Relaxed crystal structures

Ni5GaAs2 (Immm), relaxed in r2SCAN:
{"group": "Immm", "cell": {"a": 3.617, "b": 5.02, "c": 11.111}, "sites": [["Ni", "2a", 0, 0, 0], ["Ni", "8l", 0, 0.2513, 0.3841], ["Ga", "2d", 0.5, 0, 0.5], ["As", "4i", 0, 0, 0.2083]]}

NiGa2 (I4/mmm), relaxed in r2SCAN:
{"group": "I4/mmm", "cell": {"a": 3.986, "c": 11.192}, "sites": [["Ni", "4e", 0, 0, 0.1188], ["Ga", "4c", 0, 0.5, 0], ["Ga", "4d", 0, 0.5, 0.25]]}

Ni7Zn2Ga3 (Fmmm), relaxed in r2SCAN:
{"group": "Fmmm", "cell": {"a": 5.294, "b": 6.564, "c": 15.89}, "sites": [["Ni", "4a", 0, 0, 0], ["Ni", "8f", 0.25, 0.25, 0.25], ["Ni", "16j", 0.25, 0.25, 0.0821], ["Zn", "8i", 0, 0, 0.3325], ["Ga", "4b", 0, 0, 0.5], ["Ga", "8i", 0, 0, 0.1613]]}

Ni2GaS3 (Pnma), relaxed in r2SCAN:
{"group": "Pnma", "cell": {"a": 6.152, "b": 11.03, "c": 6.261}, "sites": [["Ga", "4c", 0.1345, 0.25, 0.577], ["Ni", "8d", 0.1216, 0.0777, 0.0744], ["S", "4c", 0.2546, 0.25, 0.9267], ["S", "8d", 0.2656, 0.0844, 0.3993]]}
